Relaxed structures from a DFT study of S substituting for W at the coincidence interface of tetragonal WSi2(110) with Si-terminated 3C-SiC(111)

They can include metastable forms and reference structures, such as a clean host or a free molecule. Learned potentials proposed many of the starting structures, and made any amorphous part.

A periodic cell (SSi54W26), relaxed in r2SCAN:
81
Lattice="9.6348 0 0 0 9.6348 0 4.8174 4.8174 11.7056" pbc="T T T"
W 3.196 3.184 0.114
W 6.379 3.185 0.114
W 9.605 3.221 0.103
W 9.605 6.332 0.103
W 3.196 6.368 0.114
W 6.38 6.369 0.114
W 3.232 9.594 0.103
W 6.343 9.594 0.103
S 9.606 9.593 0.954
Si 1.623 1.611 1.38
Si 4.787 1.576 1.413
Si 7.952 1.612 1.379
Si 1.587 4.776 1.413
Si 4.787 4.777 1.403
Si 7.988 4.777 1.412
Si 1.623 7.941 1.379
Si 7.953 7.941 1.38
Si 4.788 7.977 1.412
Si 3.189 3.176 2.733
Si 6.388 3.177 2.733
Si 9.605 3.159 2.711
Si 3.189 6.375 2.732
Si 6.388 6.375 2.733
Si 9.606 6.392 2.712
Si 3.172 9.593 2.712
Si 6.405 9.594 2.711
Si 9.606 9.593 3.027
W 4.788 4.777 4.029
W 7.996 4.777 4.023
W 11.214 4.776 4.023
W 4.788 7.985 4.023
W 7.989 7.977 4.038
W 11.222 7.977 4.039
W 4.787 11.203 4.023
W 7.989 11.21 4.039
W 11.222 11.21 4.039
Si 3.187 3.177 5.319
Si 6.388 3.177 5.319
Si 9.605 3.175 5.31
Si 3.187 6.377 5.319
Si 6.388 6.377 5.319
Si 9.605 6.378 5.311
Si 3.186 9.594 5.311
Si 6.389 9.594 5.31
Si 9.605 9.594 5.41
Si 8.002 4.776 6.636
Si 11.209 4.776 6.636
Si 4.788 7.99 6.636
Si 7.991 7.979 6.643
Si 11.22 7.979 6.643
Si 4.788 11.197 6.636
Si 7.991 11.208 6.643
Si 11.22 11.208 6.643
Si 4.788 4.776 6.657
W 6.392 6.38 7.929
W 9.605 6.386 7.912
W 12.819 6.38 7.929
W 6.398 9.594 7.912
W 9.605 9.594 7.935
W 12.813 9.594 7.912
W 6.391 12.808 7.929
W 9.605 12.801 7.912
W 12.819 12.807 7.929
Si 8.009 4.776 9.212
Si 11.201 4.777 9.212
Si 4.787 7.998 9.212
Si 7.985 7.974 9.219
Si 11.225 7.974 9.219
Si 4.788 11.19 9.212
Si 7.985 11.214 9.219
Si 11.225 11.214 9.219
Si 4.788 4.777 9.261
Si 9.605 6.401 10.517
Si 6.413 9.594 10.517
Si 9.605 9.593 10.533
Si 12.797 9.594 10.517
Si 9.605 12.785 10.517
Si 6.362 6.35 10.558
Si 12.848 6.351 10.559
Si 6.362 12.837 10.559
Si 12.85 12.838 10.559

A periodic cell (C36SSi84W23), relaxed in r2SCAN with the first 30 atoms held:
144
Lattice="9.0288 0 0 4.4595 7.8506 0 -0.4558 -0.2653 24.1476" pbc="T T T"
Si -0.055 -0.036 20.827
Si 7.448 2.585 20.827
Si 1.467 2.605 20.884
Si 4.468 2.589 20.877
Si 2.936 5.221 20.877
Si 5.922 5.197 20.877
Si 2.953 -0.04 21.004
Si 5.972 -0.029 20.993
Si 8.93 5.203 21.004
C 8.975 1.719 21.373
C 4.418 4.322 21.438
C 2.96 1.753 21.627
C 5.986 1.76 21.574
C 7.391 4.273 21.568
C 10.493 4.323 21.627
C 5.844 6.931 21.568
C 8.92 6.942 21.581
C 11.993 6.951 21.574
Si 8.912 1.683 23.246
Si 4.374 4.296 23.319
Si 4.36 1.635 23.593
W 6.633 2.965 23.634
Si 11.082 5.598 23.593
W 4.332 6.918 23.634
Si 2.108 0.339 23.692
Si 6.671 0.378 23.738
W 2.113 2.98 23.669
Si 8.842 4.28 23.692
Si 6.616 5.601 23.697
W 8.863 6.909 23.809
Si 1.466 2.566 1.688
Si 5.972 2.577 1.721
Si 8.211 3.838 1.738
Si 3.692 3.861 1.685
Si 3.703 6.476 1.717
Si 5.907 7.798 1.741
W 3.722 1.25 1.795
W 8.239 1.251 1.803
W 5.948 5.172 1.778
W 10.466 5.179 1.793
Si 8.197 6.481 1.806
Si 10.454 7.795 1.804
Si 2.616 0.571 4.018
Si 7.14 0.578 4.017
Si 4.852 1.873 4.018
Si 9.369 1.874 4.025
W 2.593 3.18 4.024
W 7.106 3.188 4.032
Si 4.844 4.495 4.002
Si 9.36 4.495 4.004
Si 7.075 5.793 4.016
Si 11.594 5.797 4.019
W 4.821 7.109 4.027
W 9.334 7.115 4.05
W 3.751 1.19 6.299
W 8.259 1.195 6.278
Si 1.478 2.511 6.284
Si 6.007 2.506 6.279
Si 3.716 3.806 6.27
Si 8.25 3.815 6.311
W 5.98 5.121 6.27
W 10.488 5.127 6.263
Si 3.712 6.435 6.278
Si 8.24 6.431 6.302
Si 5.947 7.732 6.289
Si 10.469 7.734 6.311
W 2.606 3.121 8.507
W 7.143 3.127 8.517
Si 4.837 4.454 8.506
Si 11.585 5.725 8.484
Si 7.143 5.752 8.532
W 4.82 7.046 8.529
Si 2.646 0.528 8.57
Si 7.152 0.492 8.615
Si 4.885 1.826 8.569
Si 9.393 1.821 8.578
W 9.371 7.051 8.617
Si 9.444 4.461 8.704
W 6.013 5.091 10.624
Si 3.904 3.702 10.706
Si 6.142 7.701 10.733
W 8.275 1.123 10.763
W 3.749 1.254 10.814
Si 6.065 2.513 10.799
Si 8.219 3.72 10.758
Si 4.058 6.535 10.925
Si 5.942 0.043 10.986
Si 1.461 2.367 11.019
Si 8.344 6.175 10.994
S 11.421 5.182 11.396
Si 5.918 5.254 13.164
Si -0.091 0.084 13.268
Si 3.01 0.13 13.279
Si 4.37 2.555 13.257
Si 7.475 2.612 13.287
Si 8.899 5.377 13.325
Si 5.958 0.002 13.354
Si 1.425 2.678 13.396
Si 2.893 5.265 13.504
C 5.921 7.031 13.844
C 5.943 1.772 13.922
C 4.422 4.349 13.891
C 7.433 4.39 13.895
C 8.96 1.793 14.019
C 10.385 4.43 14.008
C 11.94 7.018 14.004
C 8.911 7.064 14.045
C 2.901 1.804 14.072
Si 5.943 1.763 15.838
Si 4.43 4.363 15.805
Si 7.441 4.384 15.816
Si 5.922 7.008 15.787
Si 2.932 1.773 15.911
Si 8.96 1.769 15.891
Si 10.42 4.396 15.898
Si 8.918 7.019 15.896
Si 11.932 7.003 15.88
C 5.934 3.506 16.45
C 4.425 6.109 16.44
C 1.436 0.876 16.505
C 4.45 0.898 16.533
C 7.446 0.89 16.49
C 2.924 3.527 16.495
C 8.932 3.513 16.511
C 7.416 6.124 16.483
C 10.423 6.137 16.532
Si 5.937 3.487 18.342
Si 4.422 6.098 18.337
Si 1.445 0.864 18.382
Si 4.453 0.862 18.419
Si 7.449 0.865 18.369
Si 2.935 3.499 18.37
Si 8.947 3.493 18.388
Si 7.426 6.106 18.396
Si 10.42 6.113 18.421
C -0.065 -0.018 18.959
C 1.445 2.619 18.999
C 4.44 2.607 19.001
C 7.438 2.61 18.964
C 2.91 5.239 19.002
C 5.924 5.224 18.992
C 2.937 -0.004 19.07
C 5.967 0 19.075
C 8.927 5.214 19.072

A periodic cell (C36SSi84W23), relaxed in r2SCAN with the first 30 atoms held:
144
Lattice="9.0288 0 0 4.4595 7.8506 0 -0.4558 -0.2653 24.1476" pbc="T T T"
Si -0.055 -0.036 20.827
Si 7.448 2.585 20.827
Si 1.467 2.605 20.884
Si 4.468 2.589 20.877
Si 2.936 5.221 20.877
Si 5.922 5.197 20.877
Si 2.953 -0.04 21.004
Si 5.972 -0.029 20.993
Si 8.93 5.203 21.004
C 8.975 1.719 21.373
C 4.418 4.322 21.438
C 2.96 1.753 21.627
C 5.986 1.76 21.574
C 7.391 4.273 21.568
C 10.493 4.323 21.627
C 5.844 6.931 21.568
C 8.92 6.942 21.581
C 11.993 6.951 21.574
Si 8.912 1.683 23.246
Si 4.374 4.296 23.319
Si 4.36 1.635 23.593
W 6.633 2.965 23.634
Si 11.082 5.598 23.593
W 4.332 6.918 23.634
Si 2.108 0.339 23.692
Si 6.671 0.378 23.738
W 2.113 2.98 23.669
Si 8.842 4.28 23.692
Si 6.616 5.601 23.697
W 8.863 6.909 23.809
Si 1.461 2.578 1.681
Si 5.966 2.59 1.714
Si 3.686 3.873 1.682
Si 8.206 3.852 1.735
Si 3.695 6.487 1.711
Si 5.902 7.811 1.733
W 3.719 1.262 1.788
W 8.236 1.263 1.795
W 5.941 5.185 1.769
W 10.458 5.191 1.787
Si 8.191 6.493 1.8
Si 10.45 7.808 1.797
Si 2.608 0.598 3.996
Si 7.128 0.6 4.003
Si 4.843 1.897 4.006
Si 9.361 1.899 4.01
W 2.58 3.207 4.014
W 7.093 3.212 4.013
Si 4.831 4.516 3.995
Si 9.351 4.518 4.003
Si 7.065 5.815 4.003
Si 11.584 5.819 4.001
W 4.812 7.128 4.01
W 9.328 7.135 4.041
W 8.246 1.232 6.244
Si 3.69 6.465 6.247
Si 5.944 7.775 6.245
W 3.734 1.236 6.263
Si 1.463 2.537 6.285
Si 5.988 2.534 6.271
Si 3.688 3.835 6.267
Si 8.228 3.841 6.272
W 5.964 5.148 6.26
W 10.472 5.151 6.266
Si 8.227 6.476 6.281
Si 10.464 7.773 6.304
W 4.845 7.072 8.428
Si 2.598 0.579 8.539
W 2.553 3.148 8.545
W 7.13 3.156 8.518
Si 4.829 4.456 8.484
Si 7.131 5.789 8.505
Si 11.596 5.818 8.542
W 9.377 7.123 8.546
Si 7.193 0.572 8.606
Si 9.338 1.821 8.556
Si 4.855 1.851 8.55
Si 9.374 4.478 8.579
W 5.996 5.089 10.605
Si 3.808 6.252 10.718
Si 6.118 7.565 10.704
W 3.678 1.167 10.792
Si 6.012 2.49 10.759
Si 3.785 3.749 10.752
W 10.585 5.194 10.792
Si 8.279 6.321 10.818
Si 8.222 3.707 10.855
Si 5.876 -0.055 11.023
Si 1.629 2.7 11.155
S 8.75 0.436 11.486
Si 5.929 5.247 13.159
Si 3.018 0.093 13.278
Si 4.378 2.544 13.269
Si 7.484 2.687 13.294
Si 2.827 5.236 13.258
Si 9.023 5.285 13.329
Si 5.994 0.016 13.368
Si 1.426 2.617 13.485
Si -0.056 0.033 13.558
C 4.398 4.352 13.827
C 5.964 1.782 13.913
C 7.461 4.425 13.917
C 5.958 6.995 13.919
C 8.945 7.015 13.994
C 11.929 6.959 14.016
C 2.929 1.757 14.093
C 8.93 1.786 14.08
C 10.439 4.361 14.079
Si 5.953 1.753 15.835
Si 4.417 4.355 15.766
Si 7.454 4.384 15.828
Si 5.945 6.979 15.838
Si 2.946 1.747 15.929
Si 8.949 1.767 15.938
Si 10.449 4.366 15.929
Si 8.934 6.988 15.876
Si 11.923 6.961 15.888
C 5.934 3.502 16.431
C 4.429 6.088 16.447
C 1.439 0.864 16.52
C 4.466 0.87 16.525
C 7.441 0.862 16.499
C 2.947 3.5 16.512
C 8.938 3.507 16.538
C 7.439 6.112 16.51
C 10.425 6.111 16.548
Si 5.939 3.481 18.333
Si 4.424 6.084 18.341
Si 4.461 0.846 18.418
Si 1.448 0.857 18.394
Si 7.448 0.852 18.376
Si 2.947 3.486 18.378
Si 8.95 3.487 18.403
Si 7.437 6.099 18.411
Si 10.422 6.102 18.431
C -0.063 -0.028 18.962
C 1.45 2.613 19.005
C 4.448 2.594 19.001
C 7.437 2.601 18.964
C 2.914 5.227 19.006
C 5.929 5.216 18.992
C 2.942 -0.01 19.076
C 5.97 -0.012 19.082
C 8.932 5.206 19.087

A periodic cell (C36SSi84W23), relaxed in r2SCAN with the first 30 atoms held:
144
Lattice="9.0288 0 0 4.4595 7.8506 0 -0.4558 -0.2653 24.1476" pbc="T T T"
Si -0.055 -0.036 20.827
Si 7.448 2.585 20.827
Si 1.467 2.605 20.884
Si 4.468 2.589 20.877
Si 2.936 5.221 20.877
Si 5.922 5.197 20.877
Si 2.953 -0.04 21.004
Si 5.972 -0.029 20.993
Si 8.93 5.203 21.004
C 8.975 1.719 21.373
C 4.418 4.322 21.438
C 2.96 1.753 21.627
C 5.986 1.76 21.574
C 7.391 4.273 21.568
C 10.493 4.323 21.627
C 5.844 6.931 21.568
C 8.92 6.942 21.581
C 11.993 6.951 21.574
Si 8.912 1.683 23.246
Si 4.374 4.296 23.319
Si 4.36 1.635 23.593
W 6.633 2.965 23.634
Si 11.082 5.598 23.593
W 4.332 6.918 23.634
Si 2.108 0.339 23.692
Si 6.671 0.378 23.738
W 2.113 2.98 23.669
Si 8.842 4.28 23.692
Si 6.616 5.601 23.697
W 8.863 6.909 23.809
Si 5.943 2.608 1.713
Si 10.467 2.597 1.685
Si 3.662 3.89 1.682
Si 8.181 3.871 1.736
Si 12.702 6.508 1.714
Si 5.876 7.83 1.735
W 3.694 1.279 1.794
W 8.209 1.283 1.804
W 5.918 5.203 1.777
W 10.437 5.208 1.794
Si 8.169 6.514 1.797
Si 10.425 7.827 1.802
Si 2.56 0.632 3.998
Si 7.088 0.638 4.011
Si 4.794 1.934 4.008
Si 9.314 1.933 4.019
W 2.537 3.244 4.031
W 7.052 3.239 4.029
Si 4.785 4.553 3.989
Si 9.309 4.556 4
Si 7.014 5.85 4.006
Si 11.543 5.855 4.011
W 4.762 7.171 4.026
W 9.281 7.17 4.052
Si 1.41 -0.029 6.261
Si 5.924 -0.034 6.285
W 3.663 1.275 6.281
W 8.186 1.28 6.319
Si 1.417 2.6 6.274
Si 5.917 2.597 6.26
Si 3.645 3.898 6.308
Si 8.161 3.898 6.256
W 5.89 5.207 6.252
W 10.414 5.211 6.286
Si 3.639 6.517 6.27
Si 8.148 6.516 6.288
Si 2.538 0.624 8.541
Si 4.749 1.912 8.497
W 7.031 3.24 8.488
W 2.521 3.254 8.55
Si 9.281 4.568 8.545
Si 6.958 5.836 8.466
Si 11.51 5.857 8.537
W 4.737 7.184 8.539
Si 7.031 0.638 8.601
Si 9.303 1.968 8.584
Si 4.822 4.586 8.621
W 9.222 7.147 8.577
Si 5.837 2.513 10.612
Si 1.317 0.203 10.716
Si 8.273 3.849 10.726
Si 3.644 3.889 10.74
Si 12.618 6.599 10.707
W 3.65 1.239 10.809
W 8.132 1.373 10.784
W 10.429 5.237 10.815
Si 8.367 6.633 10.945
Si 5.998 0.016 11.058
Si 1.453 2.653 11.166
S 6.573 5.358 11.273
Si 2.881 5.228 13.238
Si -0.034 0.018 13.283
Si 3.079 0.084 13.287
Si 4.45 2.515 13.253
Si 7.536 2.528 13.266
Si 9.121 5.234 13.301
Si 6.023 -0.003 13.386
Si 6.073 5.243 13.391
Si 1.484 2.604 13.475
C 4.491 4.349 13.762
C 7.568 4.318 13.912
C 5.994 7.009 13.887
C 5.996 1.745 13.963
C 9.013 1.712 14.05
C 8.983 6.969 13.996
C 11.992 6.951 13.956
C 2.992 1.75 14.091
C 10.529 4.336 14.092
Si 5.987 1.728 15.849
Si 4.475 4.343 15.775
Si 7.52 4.332 15.836
Si 5.975 6.982 15.832
Si 11.974 6.954 15.848
Si 2.999 1.731 15.929
Si 9.002 1.716 15.91
Si 10.507 4.349 15.929
Si 8.972 6.962 15.874
C 5.98 3.482 16.434
C 4.467 6.078 16.429
C 1.491 0.847 16.521
C 4.503 0.843 16.534
C 7.484 0.842 16.49
C 3.003 3.485 16.506
C 8.999 3.466 16.524
C 7.469 6.081 16.485
C 10.473 6.097 16.531
Si 5.964 3.47 18.338
Si 4.446 6.077 18.337
Si 1.477 0.845 18.396
Si 4.484 0.831 18.422
Si 7.474 0.839 18.369
Si 2.979 3.476 18.38
Si 8.98 3.468 18.397
Si 7.458 6.083 18.402
Si 10.45 6.093 18.421
C -0.04 -0.036 18.957
C 1.478 2.602 19.001
C 4.472 2.581 19.001
C 7.461 2.59 18.957
C 2.937 5.219 18.999
C 5.948 5.207 18.988
C 2.964 -0.026 19.073
C 5.994 -0.022 19.079
C 8.955 5.194 19.072

A slab (C36SSi84W23, net moment 5.7 μB), relaxed in r2SCAN with the first 30 atoms held:
144
Lattice="9.0288 0 0 4.4595 7.8506 0 0 0 34.72" pbc="T T F"
Si 7.448 2.585 14.011
Si 13.433 7.814 14.011
Si 4.469 2.589 14.061
Si 10.497 2.604 14.068
Si 5.922 5.197 14.061
Si 11.966 5.221 14.061
Si 8.931 5.202 14.188
Si 7.412 7.81 14.188
Si 10.431 7.822 14.177
C 8.975 1.719 14.557
C 4.418 4.321 14.622
C 2.96 1.752 14.811
C 5.986 1.759 14.758
C 7.391 4.272 14.752
C 10.493 4.323 14.811
C 5.844 6.931 14.752
C 8.92 6.942 14.765
C 11.994 6.95 14.758
Si 8.912 1.682 16.43
Si 4.374 4.296 16.503
Si 4.36 1.635 16.777
W 6.633 2.964 16.818
Si 11.082 5.598 16.777
W 4.332 6.918 16.818
Si 2.108 0.339 16.876
Si 6.671 0.378 16.922
W 2.113 2.98 16.853
Si 8.843 4.28 16.876
Si 6.616 5.601 16.881
W 8.863 6.908 16.993
S 10.439 6.082 4.826
Si 4.433 2.575 6.396
Si 7.498 2.579 6.413
Si 5.951 5.245 6.403
Si 10.483 2.597 6.527
Si 7.438 7.827 6.524
Si 13.453 7.826 6.527
Si 9.055 5.269 6.572
Si 11.864 5.269 6.558
Si 10.441 7.71 6.566
C 5.966 1.675 6.977
C 4.407 4.359 6.961
C 7.491 4.359 6.986
C 2.967 1.722 7.128
C 8.975 1.722 7.128
C 5.935 6.948 7.129
C 10.465 4.318 7.229
C 8.922 6.963 7.235
C 11.968 6.963 7.224
Si 2.964 1.719 9.033
Si 5.961 1.694 8.971
Si 8.974 1.72 9.032
Si 4.425 4.346 8.951
Si 7.473 4.35 8.979
Si 5.934 6.949 9.035
Si 10.464 4.331 9.096
Si 8.93 6.957 9.103
Si 11.952 6.954 9.092
C 5.946 3.462 9.536
C 1.459 0.846 9.649
C 7.462 0.854 9.647
C 2.961 3.463 9.648
C 4.434 6.061 9.642
C 4.469 0.851 9.677
C 8.95 3.463 9.659
C 7.433 6.069 9.681
C 10.441 6.081 9.713
Si 7.459 0.845 11.546
Si 2.954 3.465 11.547
Si 5.946 3.46 11.5
Si 4.428 6.068 11.538
Si 1.458 0.846 11.555
Si 4.464 0.836 11.593
Si 8.956 3.464 11.562
Si 7.439 6.075 11.596
Si 10.431 6.082 11.613
C 7.443 2.591 12.122
C 13.434 7.815 12.122
C 4.455 2.582 12.162
C 10.483 2.598 12.16
C 5.932 5.194 12.159
C 8.938 5.186 12.245
C 11.947 5.207 12.174
C 7.407 7.825 12.233
C 10.436 7.828 12.238
Si 10.026 2.33 19.029
Si 3.22 3.624 19.025
W 3.252 1.014 19.128
W 7.768 1.016 19.14
Si 5.501 2.342 19.06
Si 7.74 3.605 19.079
W 5.477 4.938 19.115
W 9.995 4.942 19.13
Si 7.726 6.247 19.142
Si 12.26 6.24 19.057
Si 5.435 7.564 19.082
Si 9.982 7.56 19.141
Si 4.36 4.288 21.349
Si 2.133 0.366 21.36
Si 6.658 0.37 21.353
Si 4.368 1.667 21.362
Si 8.887 1.669 21.363
W 2.113 2.973 21.367
W 6.622 2.979 21.381
Si 8.881 4.29 21.361
Si 6.587 5.584 21.354
Si 11.111 5.588 21.364
W 4.337 6.9 21.38
W 8.849 6.908 21.391
W 7.767 1.016 23.635
Si 5.508 2.329 23.63
Si 10.016 2.333 23.628
Si 3.224 3.635 23.625
W 5.478 4.939 23.635
W 9.996 4.939 23.617
Si 7.733 6.243 23.633
Si 9.978 7.55 23.633
Si 5.453 7.551 23.628
W 3.251 1.016 23.654
Si 7.752 3.635 23.654
Si 12.238 6.245 23.655
Si 2.13 0.362 25.926
Si 6.649 0.368 25.907
Si 4.372 1.667 25.926
Si 8.883 1.664 25.905
W 2.104 2.986 25.884
W 6.644 2.99 25.901
Si 4.364 4.289 25.905
Si 6.594 5.59 25.906
W 4.316 6.89 25.901
W 8.858 6.894 25.883
Si 8.915 4.311 25.984
Si 11.075 5.569 25.982
W 5.477 4.939 28.05
W 3.253 1.011 28.053
W 7.767 1.017 28.05
Si 10.058 2.296 28.138
Si 3.234 3.579 28.138
Si 7.728 6.294 28.137
Si 9.937 7.58 28.137
Si 5.546 2.35 28.234
Si 7.708 3.612 28.2
Si 12.279 6.272 28.2
Si 5.416 7.529 28.234

A slab (C36SSi84W23, net moment 8.7 μB), relaxed in r2SCAN with the first 30 atoms held:
144
Lattice="9.0288 0 0 4.4595 7.8506 0 0 0 34.72" pbc="T T F"
Si 7.448 2.585 14.011
Si 13.433 7.814 14.011
Si 4.469 2.589 14.061
Si 10.497 2.604 14.068
Si 5.922 5.197 14.061
Si 11.966 5.221 14.061
Si 8.931 5.202 14.188
Si 7.412 7.81 14.188
Si 10.431 7.822 14.177
C 8.975 1.719 14.557
C 4.418 4.321 14.622
C 2.96 1.752 14.811
C 5.986 1.759 14.758
C 7.391 4.272 14.752
C 10.493 4.323 14.811
C 5.844 6.931 14.752
C 8.92 6.942 14.765
C 11.994 6.95 14.758
Si 8.912 1.682 16.43
Si 4.374 4.296 16.503
Si 4.36 1.635 16.777
W 6.633 2.964 16.818
Si 11.082 5.598 16.777
W 4.332 6.918 16.818
Si 2.108 0.339 16.876
Si 6.671 0.378 16.922
W 2.113 2.98 16.853
Si 8.843 4.28 16.876
Si 6.616 5.601 16.881
W 8.863 6.908 16.993
Si 4.462 2.591 6.5
Si 7.471 2.596 6.519
Si 10.483 2.595 6.518
Si 5.954 5.215 6.507
Si 8.959 5.214 6.513
Si 11.964 5.213 6.5
Si 7.437 7.827 6.513
Si 10.442 7.826 6.509
Si 13.455 7.827 6.519
C 2.963 1.719 7.138
C 5.966 1.719 7.133
C 8.98 1.72 7.139
C 4.447 4.337 7.113
C 7.457 4.34 7.141
C 10.466 4.34 7.138
C 5.936 6.954 7.141
C 8.942 6.954 7.145
C 11.949 6.952 7.133
Si 2.962 1.718 9.036
Si 5.961 1.715 9.031
Si 8.977 1.719 9.037
Si 4.444 4.335 9.01
Si 7.456 4.34 9.04
Si 10.464 4.34 9.036
Si 11.943 6.949 9.031
Si 5.935 6.952 9.04
Si 8.939 6.952 9.043
C 5.945 3.463 9.648
C 4.427 6.072 9.648
C 1.46 0.846 9.667
C 4.464 0.838 9.685
C 7.468 0.841 9.655
C 2.948 3.465 9.654
C 8.965 3.465 9.667
C 7.442 6.081 9.689
C 10.441 6.08 9.685
Si 7.463 0.839 11.543
Si 2.947 3.465 11.542
Si 5.946 3.46 11.534
Si 4.424 6.075 11.534
Si 1.459 0.846 11.559
Si 4.46 0.829 11.589
Si 8.964 3.464 11.559
Si 7.442 6.081 11.593
Si 10.431 6.082 11.589
C 7.451 2.586 12.139
C 13.436 7.815 12.139
C 4.448 2.577 12.179
C 10.484 2.597 12.177
C 5.933 5.203 12.176
C 11.945 5.208 12.179
C 10.437 7.824 12.243
C 8.941 5.187 12.251
C 7.405 7.825 12.251
Si 10.026 2.33 19.029
Si 3.22 3.624 19.022
W 3.252 1.012 19.134
W 7.768 1.016 19.14
Si 5.501 2.342 19.059
Si 7.739 3.604 19.08
W 5.477 4.937 19.117
W 9.993 4.943 19.133
Si 7.726 6.246 19.141
Si 12.26 6.241 19.058
Si 5.435 7.564 19.08
Si 9.982 7.56 19.144
Si 2.131 0.364 21.359
Si 6.654 0.369 21.36
Si 4.367 1.666 21.356
Si 8.887 1.668 21.37
W 2.108 2.977 21.374
W 6.622 2.973 21.376
Si 4.36 4.288 21.357
Si 8.877 4.286 21.357
Si 6.587 5.583 21.355
Si 11.113 5.588 21.357
W 4.335 6.904 21.37
W 8.848 6.9 21.401
W 3.246 1.01 23.637
W 7.765 1.012 23.646
Si 5.493 2.326 23.631
Si 10.028 2.327 23.637
Si 3.232 3.63 23.637
Si 7.735 3.633 23.639
W 5.47 4.941 23.611
W 9.998 4.937 23.632
Si 12.247 6.251 23.629
Si 5.457 7.544 23.634
Si 9.968 7.55 23.641
Si 7.715 6.238 23.669
Si 2.114 0.338 25.899
Si 6.62 0.377 25.916
Si 4.352 1.668 25.949
Si 8.876 1.685 25.9
W 2.142 2.98 25.907
W 6.605 2.987 25.864
Si 4.395 4.299 25.893
Si 8.899 4.29 25.906
Si 11.149 5.586 25.902
W 4.335 6.899 25.908
W 8.836 6.879 25.901
Si 6.554 5.55 26.027
W 7.695 1.145 28.023
W 10.121 4.95 28.037
W 3.165 0.918 28.055
Si 7.8 3.697 28.123
Si 5.444 2.225 28.246
Si 9.97 2.327 28.186
Si 7.85 6.182 28.226
Si 12.202 6.463 28.209
Si 9.922 7.543 28.218
Si 5.28 7.625 28.222
Si 3.008 3.401 28.522
S 4.834 3.8 29.62

A slab (C36SSi84W23, net moment 8.7 μB), relaxed in r2SCAN with the first 30 atoms held:
144
Lattice="9.0288 0 0 4.4595 7.8506 0 0 0 34.72" pbc="T T F"
Si 7.448 2.585 14.011
Si 13.433 7.814 14.011
Si 4.469 2.589 14.061
Si 10.497 2.604 14.068
Si 5.922 5.197 14.061
Si 11.966 5.221 14.061
Si 8.931 5.202 14.188
Si 7.412 7.81 14.188
Si 10.431 7.822 14.177
C 8.975 1.719 14.557
C 4.418 4.321 14.622
C 2.96 1.752 14.811
C 5.986 1.759 14.758
C 7.391 4.272 14.752
C 10.493 4.323 14.811
C 5.844 6.931 14.752
C 8.92 6.942 14.765
C 11.994 6.95 14.758
Si 8.912 1.682 16.43
Si 4.374 4.296 16.503
Si 4.36 1.635 16.777
W 6.633 2.964 16.818
Si 11.082 5.598 16.777
W 4.332 6.918 16.818
Si 2.108 0.339 16.876
Si 6.671 0.378 16.922
W 2.113 2.98 16.853
Si 8.843 4.28 16.876
Si 6.616 5.601 16.881
W 8.863 6.908 16.993
Si 4.461 2.591 6.5
Si 7.47 2.596 6.519
Si 10.482 2.596 6.518
Si 5.953 5.215 6.507
Si 8.958 5.214 6.513
Si 11.963 5.213 6.5
Si 7.437 7.828 6.513
Si 10.441 7.827 6.509
Si 13.455 7.827 6.519
C 2.962 1.72 7.138
C 5.965 1.719 7.133
C 8.979 1.721 7.139
C 4.446 4.337 7.113
C 7.457 4.34 7.141
C 10.466 4.34 7.138
C 5.935 6.954 7.141
C 8.941 6.954 7.145
C 11.948 6.952 7.133
Si 2.961 1.718 9.036
Si 5.96 1.715 9.031
Si 8.976 1.719 9.038
Si 4.443 4.336 9.01
Si 7.455 4.34 9.04
Si 10.463 4.341 9.036
Si 11.943 6.949 9.031
Si 5.935 6.952 9.04
Si 8.938 6.952 9.043
C 5.945 3.463 9.648
C 4.426 6.073 9.648
C 1.46 0.847 9.667
C 4.463 0.838 9.685
C 7.468 0.841 9.655
C 2.947 3.465 9.654
C 8.964 3.465 9.667
C 7.442 6.081 9.689
C 10.441 6.081 9.685
Si 7.463 0.839 11.543
Si 2.947 3.465 11.542
Si 5.946 3.46 11.534
Si 4.424 6.075 11.534
Si 1.459 0.847 11.559
Si 4.46 0.829 11.589
Si 8.964 3.464 11.559
Si 7.442 6.082 11.593
Si 10.431 6.082 11.589
C 7.451 2.586 12.139
C 13.436 7.815 12.139
C 4.448 2.577 12.179
C 10.485 2.597 12.178
C 5.933 5.203 12.176
C 11.945 5.209 12.179
C 10.437 7.824 12.243
C 8.941 5.188 12.251
C 7.405 7.826 12.251
Si 10.026 2.331 19.028
Si 3.221 3.625 19.025
W 3.252 1.014 19.131
W 7.768 1.017 19.141
Si 5.502 2.343 19.059
Si 7.739 3.604 19.077
W 5.478 4.938 19.117
W 9.995 4.942 19.132
Si 7.725 6.247 19.144
Si 12.261 6.241 19.056
Si 5.435 7.564 19.08
Si 9.983 7.561 19.141
Si 4.36 4.288 21.349
Si 2.131 0.366 21.362
Si 6.656 0.37 21.354
Si 4.369 1.669 21.361
Si 8.889 1.668 21.365
W 2.111 2.974 21.37
W 6.623 2.979 21.382
Si 8.877 4.288 21.354
Si 6.587 5.584 21.36
Si 11.111 5.589 21.364
W 4.337 6.9 21.378
W 8.848 6.907 21.39
W 3.251 1.014 23.645
W 7.764 1.012 23.632
Si 5.508 2.328 23.634
Si 10.016 2.334 23.64
Si 3.228 3.636 23.628
W 5.482 4.938 23.637
W 9.994 4.946 23.61
Si 7.736 6.244 23.641
Si 12.24 6.246 23.639
Si 5.451 7.545 23.636
Si 9.972 7.555 23.636
Si 7.755 3.634 23.661
Si 6.63 0.328 25.905
Si 2.115 0.378 25.899
Si 8.868 1.645 25.907
Si 4.367 1.694 25.913
W 2.104 2.996 25.864
W 6.648 2.977 25.9
Si 4.364 4.303 25.949
Si 6.625 5.59 25.9
Si 11.083 5.565 25.891
W 4.315 6.873 25.906
W 8.852 6.902 25.908
Si 8.928 4.305 26.025
W 7.69 0.908 28.037
W 3.168 1.137 28.021
Si 9.925 2.31 28.122
W 5.603 4.963 28.055
Si 5.532 2.36 28.214
Si 7.738 3.489 28.227
Si 3.339 3.628 28.245
Si 7.756 6.438 28.223
Si 5.476 7.594 28.185
Si 9.806 7.693 28.211
Si 12.55 6.327 28.521
S 11.302 4.937 29.621
